Relaxed point defects in Ti2Cr2C3 (C2/m)

Each is one defect in a periodic cell, named by the atoms that it adds and removes. Nearby atoms may have rearranged, and its site needn't be the most stable one. Unless it was free, the lattice is the bulk crystal's, which may come from another functional.

One C vacancy (C35Cr24Ti24, net moment 1.2 μB), relaxed in r2SCAN:
83
Lattice="-3.5709 7.5007 -4.9282 2.9168 0.0114 -9.7703 -10.0287 -2.9779 -0.0558" pbc="T T T"
Ti -7.081 4.533 -14.064
Ti -2.043 6.018 -14.017
C -8.505 3.028 -13.502
C -3.485 4.515 -13.45
Cr -9.777 4.516 -13.021
Cr -4.712 6.015 -13.019
Cr -8.03 3.032 -11.568
Cr -8.094 0.036 -11.534
Cr -3.09 1.522 -11.506
Cr -3.093 4.52 -11.516
C -9.33 1.531 -11.119
C -4.303 3.019 -11.076
C -4.294 6.019 -11.079
Ti -10.791 2.968 -10.557
Ti -5.742 1.523 -10.482
Ti -0.722 2.989 -10.479
Ti -5.738 4.514 -10.484
C -12.111 4.53 -9.891
C -7.121 0.029 -9.829
C 2.91 0.011 -9.765
C -2.108 1.511 -9.808
C -7.115 3.036 -9.816
C -2.101 4.507 -9.816
C -7.108 6.01 -9.809
Ti -8.506 1.549 -9.183
Ti -3.496 0.022 -9.138
Ti 1.526 1.519 -9.102
Ti -3.487 3.019 -9.138
Ti -3.491 6.021 -9.139
Ti -8.432 4.535 -9.039
C -4.946 -1.492 -8.562
C -4.923 1.505 -8.551
C -9.929 3.031 -8.627
C 0.083 0.008 -8.531
C 0.08 3.01 -8.543
C -4.909 4.514 -8.55
Cr -11.124 4.523 -8.222
Cr -6.15 -0.003 -8.117
Cr -1.134 1.503 -8.1
Cr -6.13 3.025 -8.112
Cr -1.117 4.512 -8.116
Cr -6.128 6.005 -8.119
Cr -9.552 0.029 -6.669
Cr -9.561 3.031 -6.668
Cr -4.416 -1.441 -6.642
Cr 0.511 0.008 -6.601
Cr -4.525 1.508 -6.618
Cr -4.533 4.509 -6.61
C -10.794 4.519 -6.255
C -5.759 0.024 -6.188
C -10.775 1.531 -6.234
C -0.727 1.507 -6.164
C -5.749 3.017 -6.179
C -5.76 6.006 -6.187
Ti -12.219 3.021 -5.662
Ti -7.226 -1.42 -5.627
Ti -2.157 0.004 -5.57
Ti -7.186 1.53 -5.619
Ti -2.174 3.001 -5.59
Ti -7.204 4.507 -5.637
C -8.565 0.022 -4.957
C -8.59 3.019 -4.967
C -8.596 6.007 -4.961
C -3.553 1.508 -4.914
C -3.564 4.506 -4.913
Ti -4.941 0.009 -4.254
Ti -9.964 1.527 -4.299
Ti 0.074 1.513 -4.223
Ti -4.949 3.012 -4.245
C -6.36 -1.486 -3.704
C -6.387 1.513 -3.675
C -1.343 0.011 -3.636
C -1.358 3.005 -3.648
Cr -7.593 0.012 -3.243
Cr -2.572 1.506 -3.218
Cr -7.626 3.012 -3.249
Cr -2.584 4.513 -3.219
Cr -5.99 -1.494 -1.737
Cr -0.979 0.007 -1.698
C -7.217 0.012 -1.306
C -2.201 1.504 -1.277
Ti -8.657 -1.491 -0.734
Ti -3.634 -0.006 -0.697
